Relaxed structures from a DFT study of the reaction Ge-O + H2O → Ge-OH + H-O of one molecule with one Ge-O bond in amorphous GeO2

They can include metastable forms, forms that only their symmetry keeps from distorting, and reference structures, such as a clean host or a free molecule. Many lattices were held, and may come from another functional. Learned potentials proposed many of the starting structures, and made any amorphous part.

A cell of the film with the gas or its products, at a minimum along the reaction's path (36 Ge, 2 H and 73 O atoms), relaxed in r2SCAN+rVV10:
111
Lattice="11.9924 -0.0531 -0.4534 -0.0619 13.0124 -0.0189 -0.4539 0.0146 11.75" pbc="T T T"
O 10.165 3.02 -0.325
Ge 10.494 12.848 -0.254
Ge 7.864 6.261 -0.247
O 6.162 6.524 0.198
O 5.998 2.535 0.342
Ge 11.723 3.396 0.422
O 11.615 5.179 0.597
O 4.641 12.96 0.56
O 11.671 0.837 0.71
O 9.024 12.751 0.683
Ge 8.317 11.165 0.961
O 8.765 5.589 1.063
O 4.436 10.171 1.114
O 1.211 11.631 1.638
Ge 5.147 11.679 1.638
Ge 10.395 5.847 1.678
Ge 5.458 3.265 1.824
O 4.068 4.38 1.75
O 9.524 10.224 1.815
O 6.86 11.41 1.889
O 10.553 7.568 1.964
O 2.477 1.177 2.107
Ge 0.965 0.248 2.197
O 6.799 4.243 2.4
O -0.01 2.946 2.551
Ge 9.496 8.741 2.735
O 7.78 8.356 2.878
O 5.062 2.036 3.041
O 4.46 12.241 3.147
Ge 3.796 0.845 3.24
O 10.462 5.003 3.231
Ge 3.631 4.891 3.375
Ge 11.143 3.398 3.539
O 3.01 6.521 3.579
O 0.4 0.338 3.868
O 9.82 2.349 4.049
O 2.568 3.638 3.988
O 5.222 8.157 3.998
Ge 6.704 4.721 4.096
Ge 6.919 7.883 4.341
O 10.138 9.077 4.323
O 5.006 4.879 4.476
O 7.473 6.219 4.588
Ge 3.81 7.495 4.823
O 3.078 0.821 4.86
O 1.806 11.229 4.886
O 7.342 3.37 4.967
Ge 1.506 12.938 5.088
O 2.563 8.622 5.339
O 0.199 3.303 5.399
Ge 8.961 2.944 5.452
Ge 1.878 3.738 5.59
Ge 10.925 8.464 5.742
O 7.346 8.859 5.74
O -0.206 7 6.014
O 9.864 4.318 6.103
O 2.052 5.41 6.067
Ge 1.781 9.983 6.101
O 4.42 6.746 6.306
O 0.137 9.703 6.646
O 0.965 0.393 6.685
O 8.575 1.827 6.75
O 2.575 2.834 6.908
O 9.791 8.201 7.047
Ge 0.971 6.299 7.109
O 5.836 1.497 7.343
Ge 8.057 8.369 7.266
O 6.991 4.169 7.529
O 2.414 10.698 7.588
Ge 1.943 1.424 7.73
Ge 10.52 4.52 7.725
Ge 7.252 2.434 7.764
O 7.14 6.974 7.837
Ge 3.832 7.331 7.844
O 4.523 8.95 7.85
O 5.203 11.673 7.898
O 2.054 7.392 7.974
O 0.155 5.204 8.211
O 3.266 0.458 8.331
Ge 5.004 0.344 8.359
Ge 3.978 10.51 8.394
Ge 7.684 5.451 8.505
O 10.534 3.019 8.613
O 9.436 5.601 8.572
O 7.876 9.538 8.564
H 1.044 11.109 8.821
H -0.29 11.933 9.031
O 0.947 1.852 9.087
O 4.484 6.441 9.22
O 7.803 2.324 9.428
O 0.294 11.272 9.434
Ge 9.505 2.313 9.835
O 9.995 0.634 9.949
O 5.566 0.671 9.983
O 3.649 10.794 10.085
O 7.204 5.172 10.159
Ge 7.396 9.148 10.204
O 5.677 8.841 10.321
Ge 4.786 7.365 10.701
Ge 1.455 1.718 10.769
O 3.152 2.166 10.825
O 8.21 7.764 10.947
O 7.629 10.635 11.067
O 10.762 11.322 11.095
O 1.341 0.045 11.227
O 3.253 8.019 11.214
Ge 4.6 1.303 11.286
Ge 3.101 9.76 11.412
O 1.373 9.942 11.434
O 0.628 3.023 11.611
Ge 0.542 11.47 11.586

A cell of the film with the gas or its products, at a minimum along the reaction's path (36 Ge, 2 H and 73 O atoms), relaxed in r2SCAN+rVV10:
111
Lattice="11.9924 -0.0531 -0.4534 -0.0619 13.0124 -0.0189 -0.4539 0.0146 11.75" pbc="T T T"
O 6.174 6.558 0.135
Ge 0.944 11.537 0.08
Ge 10.247 12.656 0.066
Ge 11.803 3.221 0.313
O 6.151 2.522 0.354
O 5.107 12.795 0.445
O 11.601 0.77 0.598
O 11.68 4.979 0.615
O 8.786 5.565 0.978
O 4.254 10.171 1.027
Ge 8.333 10.777 1.185
O 9.294 12.219 1.466
O 9.508 9.559 1.602
Ge 5.202 11.513 1.613
O 4.166 4.333 1.721
Ge 10.4 5.572 1.664
Ge 5.551 3.22 1.826
O 1.089 11.783 1.816
O 2.505 1.138 2.023
O 6.803 10.905 2.022
Ge 0.865 0.484 2.264
O 10.72 7.175 2.284
O 0.136 2.708 2.461
O 6.844 4.222 2.472
Ge 9.583 8.373 2.861
O 5.094 1.943 2.977
O 7.877 7.998 3.034
O 10.342 4.549 3.098
O 4.461 12.167 3.057
Ge 3.811 0.769 3.172
Ge 3.702 4.827 3.341
Ge 11.248 3.084 3.472
O 3.121 6.472 3.516
O 0.364 0.524 3.947
O 2.555 3.613 3.885
O 5.296 8.108 4.025
O 9.963 2.026 4.054
Ge 6.717 4.579 4.201
O 10.215 9.058 4.344
O 4.999 4.669 4.529
Ge 6.941 7.723 4.491
O 3.091 0.713 4.788
Ge 3.83 7.482 4.778
O 1.52 11.203 4.76
O 7.437 3.17 4.91
O 7.402 6.052 4.858
Ge 1.48 12.916 5.084
O 2.567 8.629 5.189
Ge 9.078 2.771 5.363
O 0.273 3.217 5.358
Ge 1.938 3.716 5.516
Ge 10.981 8.469 5.794
O 7.4 8.794 5.805
O 9.925 4.195 5.999
O 2.076 5.401 5.956
O -0.215 6.977 5.992
Ge 1.808 9.991 5.989
O 4.434 6.74 6.271
O 1.049 0.421 6.7
O 8.698 1.712 6.697
O 0.259 9.623 6.737
O 2.707 2.829 6.805
Ge 1.023 6.296 7.023
O 9.856 8.231 7.113
O 5.962 1.442 7.216
O 2.68 10.887 7.205
Ge 8.117 8.358 7.347
O 6.997 4.146 7.411
Ge 7.36 2.416 7.629
Ge 10.589 4.492 7.598
Ge 2.104 1.432 7.674
Ge 3.874 7.335 7.816
O 4.555 8.952 7.839
O 7.208 6.958 7.908
O 2.095 7.387 7.897
O 5.346 11.66 7.965
O 0.222 5.183 8.112
Ge 5.151 0.353 8.313
O 3.41 0.483 8.312
Ge 4.017 10.548 8.286
H 11.624 2.569 8.488
Ge 7.715 5.366 8.457
O 9.471 5.501 8.462
O 10.752 3.039 8.584
O 7.909 9.568 8.604
O 1.203 2.004 9.066
O 10.775 0.733 9.162
O 8.052 2.498 9.222
O 4.532 6.477 9.203
H 10.479 12.81 9.263
O 5.764 0.836 9.873
Ge 9.525 1.803 9.866
O 3.518 10.801 9.941
O 7.22 5.124 10.111
Ge 7.413 9.194 10.245
O 5.679 8.939 10.363
Ge 4.789 7.442 10.67
O 8.74 0.475 10.802
Ge 1.597 1.578 10.753
O 3.289 1.976 10.935
O 8.209 7.747 10.878
O 10.755 11.415 10.985
O 1.319 12.872 10.979
O 3.199 8.062 11.079
O 9.88 2.944 11.187
O 7.7 10.641 11.186
Ge 4.834 1.247 11.278
Ge 2.981 9.8 11.28
Ge 7.416 6.259 11.426
O 1.246 10.045 11.389
O 0.8 2.865 11.637

A cell of the film after the reaction (36 Ge, 2 H and 73 O atoms), relaxed in r2SCAN+rVV10:
111
Lattice="11.9924 -0.0531 -0.4534 -0.0619 13.0124 -0.0189 -0.4539 0.0146 11.75" pbc="T T T"
O 6.192 6.569 0.129
Ge 0.849 11.458 0.098
Ge 10.186 12.609 0.078
O 6.133 2.578 0.327
Ge 11.826 3.229 0.305
O 5.511 12.731 0.395
O 11.561 0.721 0.593
O 11.722 4.985 0.621
O 8.816 5.585 0.957
O 4.146 10.265 1.018
Ge 8.295 10.746 1.213
O 9.241 12.192 1.502
O 9.479 9.521 1.589
Ge 5.22 11.509 1.598
O 4.131 4.374 1.708
Ge 10.427 5.584 1.654
Ge 5.521 3.266 1.797
O 1.05 11.723 1.832
O 2.453 1.097 2.002
O 6.754 10.761 2.049
Ge 0.82 0.422 2.257
O 10.753 7.179 2.293
O 0.116 2.685 2.442
O 6.808 4.258 2.473
O 5.047 1.976 2.926
Ge 9.6 8.365 2.868
O 4.463 12.221 3.004
Ge 3.775 0.799 3.147
O 10.346 4.549 3.077
O 7.909 7.938 3.061
Ge 3.672 4.839 3.338
Ge 11.239 3.078 3.45
O 3.12 6.494 3.511
O 0.341 0.52 3.947
O 2.522 3.622 3.873
O 9.944 2.031 4.029
O 5.306 8.116 4.03
Ge 6.679 4.577 4.21
O 10.23 9.087 4.337
O 4.958 4.645 4.533
Ge 6.947 7.716 4.507
O 3.075 0.75 4.774
Ge 3.835 7.496 4.777
O 1.533 11.229 4.755
O 7.408 3.158 4.896
O 7.355 6.038 4.899
Ge 1.472 12.94 5.082
O 2.573 8.645 5.186
Ge 9.065 2.796 5.328
O 0.255 3.206 5.347
Ge 1.914 3.725 5.509
Ge 10.99 8.508 5.795
O 7.414 8.798 5.808
O 9.894 4.243 5.935
O 2.061 5.418 5.917
O -0.213 7.014 5.981
Ge 1.822 10.015 5.982
O 4.431 6.746 6.271
O 1.042 0.446 6.701
O 8.732 1.746 6.685
O 0.275 9.654 6.737
O 2.663 2.87 6.837
Ge 1.029 6.321 6.997
O 9.87 8.268 7.119
O 6.007 1.412 7.167
O 2.715 10.918 7.177
O 6.994 4.152 7.404
Ge 8.129 8.374 7.355
Ge 10.595 4.498 7.529
Ge 7.372 2.425 7.607
Ge 2.113 1.439 7.683
Ge 3.881 7.346 7.818
O 4.555 8.965 7.841
O 7.228 6.966 7.907
O 2.102 7.394 7.889
O 5.364 11.659 8.025
O 0.226 5.198 8.072
Ge 5.177 0.365 8.293
O 3.436 0.488 8.266
Ge 4.015 10.557 8.297
H 10.906 0.814 8.376
O 10.792 2.995 8.422
Ge 7.732 5.369 8.446
O 9.488 5.487 8.432
O 7.895 9.588 8.602
H -0.253 2.781 8.986
O 1.208 1.913 9.113
O 8.056 2.528 9.205
O 4.535 6.496 9.21
O 10.624 0.622 9.281
O 5.772 0.96 9.817
Ge 9.457 1.789 9.931
O 3.452 10.793 9.933
O 7.245 5.134 10.103
Ge 7.409 9.222 10.246
O 5.672 8.965 10.373
Ge 4.795 7.461 10.679
Ge 1.59 1.483 10.809
O 8.664 0.556 10.943
O 8.211 7.769 10.856
O 3.285 1.81 11.048
O 1.243 12.788 10.997
O 9.921 3.01 11.13
O 3.204 8.062 11.111
O 10.656 11.301 11.086
O 7.681 10.659 11.204
Ge 4.906 1.219 11.296
Ge 2.92 9.794 11.277
Ge 7.434 6.278 11.412
O 1.179 9.983 11.383
O 0.813 2.825 11.635

A cell of the film after the gas was taken out (36 Ge and 72 O atoms), relaxed in r2SCAN+rVV10:
108
Lattice="11.9924 -0.0531 -0.4534 -0.0619 13.0124 -0.0189 -0.4539 0.0146 11.75" pbc="T T T"
O 10.202 2.957 -0.34
Ge 7.868 6.211 -0.25
Ge 10.535 12.763 -0.31
Ge 1.102 11.495 0.138
O 6.164 6.503 0.178
O 6.073 2.435 0.379
Ge 11.76 3.32 0.404
O 4.671 12.874 0.543
O 11.721 0.8 0.616
O 11.647 5.094 0.609
O 9.12 12.651 0.706
O 4.498 10.104 1.023
Ge 8.378 11.078 0.966
O 8.774 5.531 1.055
Ge 5.198 11.593 1.61
Ge 10.408 5.758 1.673
O 4.119 4.27 1.769
O 9.584 10.134 1.816
Ge 5.507 3.155 1.857
O 6.911 11.338 1.878
O 1.233 11.748 1.875
O 10.595 7.474 1.98
O 2.503 1.193 2.112
Ge 0.915 0.423 2.305
O 6.837 4.149 2.432
O 0.017 2.828 2.538
Ge 9.558 8.662 2.755
O 7.843 8.284 2.898
O 5.101 1.909 3.057
O 4.462 12.127 3.107
Ge 3.811 0.736 3.231
O 10.485 4.893 3.211
Ge 3.675 4.799 3.385
Ge 11.195 3.309 3.547
O 3.056 6.434 3.558
O 0.357 0.49 3.962
O 2.59 3.562 3.993
O 5.266 8.092 3.957
O 9.875 2.267 4.072
Ge 6.734 4.637 4.125
Ge 6.952 7.81 4.344
O 10.237 9.025 4.322
O 5.034 4.769 4.505
O 7.495 6.145 4.598
O 3.084 0.654 4.843
Ge 3.832 7.461 4.774
O 1.502 11.165 4.797
O 7.395 3.29 4.984
Ge 1.459 12.879 5.118
O 2.588 8.62 5.201
O 0.239 3.276 5.415
Ge 9.017 2.874 5.47
Ge 1.931 3.664 5.609
Ge 10.988 8.372 5.747
O 7.38 8.792 5.738
O -0.173 6.893 5.983
Ge 1.784 9.945 6.018
O 9.903 4.26 6.121
O 2.121 5.328 6.103
O 4.444 6.728 6.263
O 0.989 0.355 6.724
O 0.235 9.537 6.736
O 8.619 1.774 6.778
O 2.652 2.727 6.884
O 9.828 8.09 7.026
Ge 1.006 6.229 7.099
O 5.862 1.47 7.343
Ge 8.103 8.306 7.26
O 2.614 10.812 7.285
O 7.014 4.137 7.512
Ge 10.564 4.454 7.742
Ge 2.005 1.349 7.756
Ge 7.279 2.404 7.755
O 7.185 6.921 7.848
Ge 3.86 7.289 7.811
O 4.551 8.904 7.84
O 2.084 7.355 7.931
O 5.307 11.635 7.899
O 0.191 5.162 8.229
Ge 4.015 10.497 8.284
Ge 5.071 0.294 8.367
O 3.334 0.411 8.379
Ge 7.718 5.393 8.512
O 10.597 2.948 8.626
O 9.471 5.513 8.607
O 7.939 9.479 8.556
O 1.046 1.87 9.107
O 4.522 6.401 9.186
O 7.828 2.334 9.422
Ge 9.528 2.252 9.82
O 9.942 0.554 9.92
O 5.645 0.62 9.99
O 3.632 10.765 9.971
O 7.203 5.123 10.157
Ge 7.434 9.093 10.19
O 5.71 8.818 10.312
Ge 4.806 7.341 10.662
Ge 1.517 1.64 10.783
O 3.208 2.093 10.888
O 8.23 7.703 10.941
O 3.252 8.009 11.111
O 7.717 10.57 11.061
O 10.92 11.278 11.078
O 1.309 12.923 11.05
Ge 4.669 1.23 11.293
Ge 3.137 9.752 11.317
O 1.415 10.015 11.47
O 0.697 2.945 11.642

A cell of the film with the gas or its products, at a minimum along the reaction's path (36 Ge, 2 H and 73 O atoms), relaxed in r2SCAN+rVV10:
111
Lattice="11.4426 -0.0676 -0.373 -0.0677 12.4195 0.459 -0.3731 0.459 12.6983" pbc="T T T"
O 6.09 0.047 -0.004
O 3.558 7.48 0.228
O 10.046 7.978 0.693
Ge 9.881 11.514 0.734
O 3.004 10.265 0.825
Ge 11.107 1.703 0.899
O 1.072 2.747 0.88
O 9.684 2.727 1.032
Ge 7.425 5.865 1.308
O 5.884 6.694 1.251
Ge 7.058 0.101 1.448
O 7.244 4.166 1.532
O 11.092 10.672 1.693
O 8.724 12.235 1.833
O 0.959 6.001 1.962
Ge 8.305 2.894 2.111
O 1.573 8.675 2.118
O 7.077 1.644 2.268
Ge 9.441 7.964 2.336
Ge 2.718 9.953 2.538
O 8.413 6.565 2.565
O 8.7 9.515 2.591
O 0.052 0.928 2.795
O 6.341 11.214 2.878
Ge 0.946 7.361 3.075
O 4.121 9.231 3.25
O 10.811 7.664 3.373
O 2.026 11.248 3.486
Ge 0.294 11.623 3.458
O 9.053 3.272 3.648
Ge 7.455 10.119 3.673
O 6.633 8.685 4.188
O 1.962 7.458 4.51
O 11.057 10.857 4.535
O 7.066 5.013 4.587
Ge 4.944 8.459 4.567
O 4.805 6.717 4.757
O 8.156 10.995 5.004
Ge 8.258 3.827 5.1
Ge 6.086 5.946 5.689
Ge 9.753 11.15 5.677
O 9.846 0.369 5.821
O 7.428 2.444 5.784
O 0.83 5.386 5.809
O -0.047 2.804 5.86
Ge 1.3 7.038 6.088
O 4.644 9.248 6.106
O 1.278 0.412 6.203
O 9.434 4.635 6.151
Ge 11.156 4.274 6.288
O 7.031 7.182 6.497
O -0.146 7.885 6.538
Ge -0.167 1.283 6.711
O 5.415 4.86 6.886
O 2.128 10.158 6.958
O 9.89 10.083 7.051
O 2.637 7.392 7.196
O 4.901 2.135 7.301
Ge 6.667 2.111 7.32
Ge 3.402 9.002 7.299
Ge 10.524 8.538 7.547
O 7.134 0.451 7.656
Ge 1.98 11.71 7.759
O 11.116 1.586 8.06
O 9.297 7.44 8.111
Ge 7.555 7.351 8.163
O 0.293 4.377 8.329
H 3.788 6.487 8.297
O 3.495 12.274 8.395
O 7.103 3.339 8.495
Ge 3.868 1.483 8.552
O 2.401 2.435 8.572
Ge 5.978 4.741 8.562
O 6.847 8.845 8.732
O 4.623 6.574 8.803
O 3.965 9.287 8.916
Ge 0.781 2.856 9.086
O 7.15 5.944 9.142
O 0.826 11.56 9.069
O 0.221 8.769 9.248
O 4.642 4.061 9.531
O 8.691 11.15 9.544
Ge 5.517 9.364 9.735
Ge 7.215 12.08 9.66
H 4.404 6.476 9.752
Ge 0.73 10.193 10.144
O 5.866 11.042 10.102
O 4.488 1.235 10.181
O 7.349 0.924 10.438
O 8.941 8.556 10.725
O 0.589 3.021 10.805
Ge 9.323 10.262 10.906
O 2.256 9.961 10.959
O 11.028 10.608 11.018
Ge 5.877 1.463 11.229
Ge 4.585 4.136 11.291
O 5.458 8.563 11.296
O 4.649 5.88 11.51
O 5.963 3.149 11.778
O 10.346 6.152 11.897
O 3.189 3.336 11.993
Ge 9.15 7.418 12.044
Ge 1.485 3.756 12.115
O 1.569 5.508 12.11
O 10.433 0.963 12.329
O 0.661 8.299 12.319
O 8.603 10.963 12.346
O 7.629 6.632 12.363
Ge 4.744 7.405 12.395
Ge 2.117 9.294 12.587
Ge 0.501 6.649 12.891

A cell of the film with the gas or its products, at a minimum along the reaction's path (36 Ge, 2 H and 73 O atoms), relaxed in r2SCAN+rVV10:
111
Lattice="11.4426 -0.0676 -0.373 -0.0677 12.4195 0.459 -0.3731 0.459 12.6983" pbc="T T T"
O 3.739 7.667 0.375
O 5.992 12.385 0.421
O 10.069 7.89 0.631
Ge 9.89 11.54 0.657
Ge 11.063 1.767 0.807
O 1.019 2.831 0.77
O 2.963 10.356 0.796
O 9.621 2.765 0.959
O 6.128 7.064 1.073
Ge 7.368 5.853 1.185
Ge 7.055 0.067 1.402
O 7.117 4.177 1.568
O 11.122 10.728 1.61
O 8.721 12.211 1.773
O 1.004 6.026 1.917
Ge 8.234 2.918 2.04
O 1.56 8.727 2.106
O 7.047 1.624 2.186
Ge 9.428 7.863 2.27
O 8.452 6.432 2.465
O 8.724 9.441 2.516
Ge 2.707 10.008 2.506
O 0.038 0.992 2.698
O 6.377 11.188 2.861
Ge 0.955 7.387 3.038
O 10.806 7.627 3.325
O 4.101 9.313 3.258
O 2.034 11.334 3.428
Ge 0.302 11.692 3.373
O 9.004 3.235 3.584
Ge 7.496 10.06 3.603
O 6.636 8.652 4.127
O 11.091 10.892 4.447
O 1.985 7.447 4.461
Ge 4.947 8.465 4.506
O 6.951 4.898 4.624
O 4.814 6.723 4.727
Ge 8.258 3.809 5.048
O 8.207 10.885 4.967
O 0.883 5.286 5.647
Ge 9.802 11.087 5.621
Ge 6.078 5.965 5.689
O 9.854 0.281 5.834
O 7.516 2.415 5.814
O -0.077 2.719 5.779
O 9.47 4.64 6.034
Ge 1.36 6.922 6.022
O 4.678 9.199 6.086
O 1.287 0.349 6.164
Ge 11.182 4.224 6.151
O 7.219 7.11 6.379
O -0.113 7.7 6.526
Ge -0.161 1.221 6.677
O 5.314 5.109 7.023
O 10.03 10.008 6.979
O 2.176 10.071 7.002
O 2.669 7.275 7.144
Ge 3.428 8.863 7.247
Ge 6.734 2.113 7.335
O 4.971 2.233 7.358
Ge 10.631 8.462 7.507
O 7.156 0.446 7.647
Ge 2.018 11.663 7.714
O 11.162 1.566 8.019
Ge 7.639 7.389 8.057
O 9.377 7.42 8.137
O 0.317 4.362 8.194
O 3.557 12.272 8.259
Ge 3.883 1.457 8.489
O 2.441 2.439 8.502
O 7.175 3.397 8.476
O 6.911 8.91 8.524
Ge 6.044 4.757 8.588
O 4.069 8.901 8.88
Ge 0.817 2.872 8.998
O 6.99 6.144 9.127
O 0.906 11.545 9.063
O 0.341 8.721 9.197
O 8.688 11.081 9.506
O 4.685 4.421 9.645
Ge 7.217 12.015 9.622
Ge 5.626 9.279 9.65
H 3.343 7.671 9.944
O 5.82 10.992 9.961
O 4.473 1.21 10.122
Ge 0.791 10.156 10.112
O 7.323 0.842 10.411
O 3.468 6.968 10.62
O 0.609 3.11 10.706
O 8.915 8.505 10.697
H 2.624 6.557 10.903
O 2.342 9.958 10.906
Ge 9.342 10.2 10.87
O 11.051 10.546 10.953
Ge 5.848 1.383 11.198
O 5.674 8.44 11.173
Ge 4.678 4.176 11.394
O 6.002 3.057 11.709
O 10.464 6.17 11.751
O 3.208 3.319 11.886
Ge 1.524 3.785 12.036
Ge 9.166 7.326 11.983
O 1.655 5.555 12.062
O 10.393 1.016 12.243
O 4.943 5.622 12.312
O 7.772 6.349 12.283
Ge 4.75 7.399 12.272
O 0.802 8.308 12.259
O 8.638 10.944 12.291
Ge 2.223 9.342 12.567
Ge 0.551 6.684 12.859

A cell of the film with the gas or its products, at a minimum along the reaction's path (36 Ge, 2 H and 73 O atoms), relaxed in r2SCAN+rVV10:
111
Lattice="11.4426 -0.0676 -0.373 -0.0677 12.4195 0.459 -0.3731 0.459 12.6983" pbc="T T T"
O 10.805 0.531 -0.291
O 6.011 0.052 0.079
Ge 0.925 6.338 0.238
O 10.048 8.083 0.669
Ge 9.841 11.562 0.81
O 3.162 10.35 0.875
Ge 11.066 1.756 0.964
O 1.011 2.833 0.962
O 9.625 2.763 1.061
O 6.203 7.112 1.338
Ge 7.513 5.932 1.391
Ge 7.008 0.149 1.515
O 7.197 4.253 1.652
O 11.005 10.695 1.812
O 8.675 12.319 1.873
O 0.887 6.158 2.01
Ge 8.256 2.942 2.154
O 1.731 8.751 2.186
O 6.99 1.721 2.274
Ge 9.468 8.054 2.328
O 8.525 9.5 2.532
O 8.652 6.524 2.583
Ge 2.835 10.056 2.589
O 0.019 0.97 2.852
O 6.31 11.278 2.973
Ge 0.963 7.51 3.132
O 10.853 7.966 3.384
O 4.213 9.44 3.436
O 2.055 11.37 3.443
Ge 0.313 11.673 3.511
O 9.032 3.213 3.701
Ge 7.47 10.208 3.74
O 7.087 5.079 4.498
O 1.937 7.499 4.592
O 6.705 8.9 4.579
O 4.823 6.849 4.72
Ge 4.993 8.582 4.733
O 11.214 10.935 4.665
O 8.333 11.224 4.855
H 5.025 3.729 5.048
Ge 8.217 3.887 5.096
Ge 5.882 5.774 5.633
O 0.745 5.367 5.744
Ge 9.829 11.156 5.734
O 7.303 2.543 5.798
O 4.91 4.291 5.831
O 0.003 2.742 5.938
O 9.915 0.301 6.049
Ge 1.242 6.992 6.127
O 9.419 4.563 6.2
O 1.358 0.411 6.345
Ge 11.143 4.237 6.289
O 4.579 9.208 6.316
O 7.124 6.655 6.565
O -0.182 7.845 6.619
Ge -0.108 1.262 6.861
O 9.731 9.951 6.996
O 2.099 10.012 7.229
Ge 6.524 2.243 7.325
O 2.561 7.231 7.277
O 4.781 2.078 7.411
Ge 3.355 8.803 7.484
H 3.959 5.767 7.59
O 4.918 5.954 7.619
Ge 10.471 8.496 7.616
O 7.155 0.65 7.722
Ge 1.928 11.621 7.891
Ge 7.531 7.289 8.143
O 11.147 1.647 8.191
O 9.269 7.364 8.181
O 0.302 4.441 8.324
O 6.853 3.642 8.365
O 6.822 8.856 8.503
O 3.403 12.185 8.625
Ge 3.76 1.427 8.668
O 2.397 2.514 8.663
Ge 5.816 4.974 8.845
O 4.017 8.834 9.098
O 0.641 11.521 9.078
Ge 0.783 2.967 9.169
O 6.958 6.18 9.413
O 0.107 8.767 9.365
O 8.62 11.206 9.585
Ge 5.612 9.291 9.694
Ge 7.142 12.137 9.651
O 4.467 4.49 9.847
O 5.798 11.023 9.941
Ge 0.623 10.208 10.235
O 4.37 1.308 10.304
O 7.221 0.931 10.476
O 8.83 8.628 10.756
O 0.604 3.196 10.88
O 2.219 10.152 10.959
Ge 9.227 10.328 10.971
O 10.938 10.642 11.108
Ge 5.783 1.47 11.32
O 5.77 8.512 11.263
Ge 4.585 4.245 11.595
O 5.955 3.157 11.809
O 10.453 6.329 11.81
Ge 9.156 7.476 12.049
O 3.181 3.386 12.204
Ge 1.485 3.861 12.241
O 1.644 5.608 12.263
O 4.923 5.793 12.282
O 7.756 6.523 12.428
O 0.815 8.435 12.376
O 8.531 11.055 12.405
Ge 4.984 7.534 12.486
Ge 2.279 9.427 12.572
O 3.389 8.102 12.828

A cell of the film after the reaction (36 Ge, 2 H and 73 O atoms), relaxed in r2SCAN+rVV10:
111
Lattice="11.4426 -0.0676 -0.373 -0.0677 12.4195 0.459 -0.3731 0.459 12.6983" pbc="T T T"
O 10.801 0.623 -0.274
O 5.975 0.165 0.141
Ge 0.937 6.267 0.281
O 3.015 10.32 0.694
O 10.045 8 0.767
Ge 9.859 11.623 0.801
Ge 11.089 1.824 1.005
O 1.061 2.865 0.983
O 9.684 2.867 1.242
O 6.195 7.173 1.347
Ge 7.018 0.235 1.542
Ge 7.472 5.969 1.524
O 11.022 10.757 1.803
O 8.672 12.408 1.809
O 7.18 4.304 1.884
O 0.926 6.109 2.048
O 1.713 8.737 2.214
Ge 8.284 3.001 2.31
O 7.037 1.764 2.375
Ge 9.467 8.072 2.425
Ge 2.852 10.046 2.443
O 8.575 9.55 2.612
O 8.554 6.609 2.747
O 0.082 1.015 2.863
O 6.324 11.342 2.956
Ge 0.981 7.479 3.15
O 4.321 9.487 3.171
O 2.128 11.389 3.317
O 10.883 7.943 3.432
Ge 0.399 11.718 3.466
Ge 7.518 10.352 3.764
O 8.975 3.259 3.903
O 5.038 6.972 4.266
H 3.572 5.195 4.614
O 1.983 7.315 4.576
Ge 5.035 8.678 4.56
O 6.715 9.177 4.742
O 8.437 11.515 4.678
O 7.013 5.066 4.878
O -0.125 11.113 5.029
Ge 8.111 3.795 5.325
O 4.078 4.836 5.359
Ge 5.559 5.813 5.547
Ge 9.881 11.364 5.628
O 0.326 5.635 5.862
O 10.019 0.5 5.959
O 7.262 2.403 5.984
O 0.16 2.922 6.007
O 4.28 9.322 6.005
Ge 1.211 7.102 6.15
O 1.484 0.49 6.384
Ge 11.046 4.311 6.442
O 9.29 4.369 6.506
O 0.051 8.342 6.521
O 6.154 7.11 6.663
Ge 0.024 1.384 6.829
O 9.6 10.158 6.858
H 4.813 3.999 7.119
O 5.514 4.68 7.243
O 2.577 7.239 7.254
O 9.091 7.399 7.372
Ge 10.32 8.658 7.37
Ge 3.396 8.799 7.404
Ge 6.624 1.994 7.538
O 4.854 2.158 7.504
O 2.143 10.031 7.463
O 6.99 0.316 7.82
Ge 7.41 7.325 7.863
Ge 1.953 11.676 7.97
O 0.301 4.527 8.433
O -0.172 1.761 8.551
O 7.037 8.845 8.647
Ge 3.779 1.513 8.737
O 2.498 2.693 8.756
O 3.385 12.267 8.768
O 7.09 3.095 8.864
Ge 6.223 4.633 8.889
O 4.203 8.686 8.942
O 11.102 8.76 8.949
O 7.293 5.991 9.039
O 0.562 11.547 9.038
Ge 0.835 3.039 9.213
Ge 5.694 9.142 9.728
O 8.65 11.07 9.68
Ge 7.146 11.937 9.821
O 4.779 4.674 9.882
Ge 0.507 10.163 10.105
O 5.816 10.834 10.187
O 4.483 1.364 10.322
O 7.287 0.775 10.596
O 2.138 9.928 10.729
O 0.61 3.179 10.927
O 8.848 8.511 10.871
Ge 9.29 10.2 11.062
O 10.993 10.579 11.127
O 5.814 8.146 11.161
Ge 5.881 1.498 11.353
Ge 4.677 4.256 11.601
O 6.07 3.19 11.825
O 10.45 6.215 11.911
O 3.233 3.36 12.063
Ge 1.547 3.847 12.247
Ge 9.16 7.367 12.168
O 1.696 5.595 12.275
O 0.762 8.359 12.383
Ge 2.214 9.368 12.408
O 4.841 5.704 12.528
Ge 4.96 7.455 12.517
O 8.6 10.999 12.464
O 7.773 6.407 12.576
O 3.386 8.119 12.737
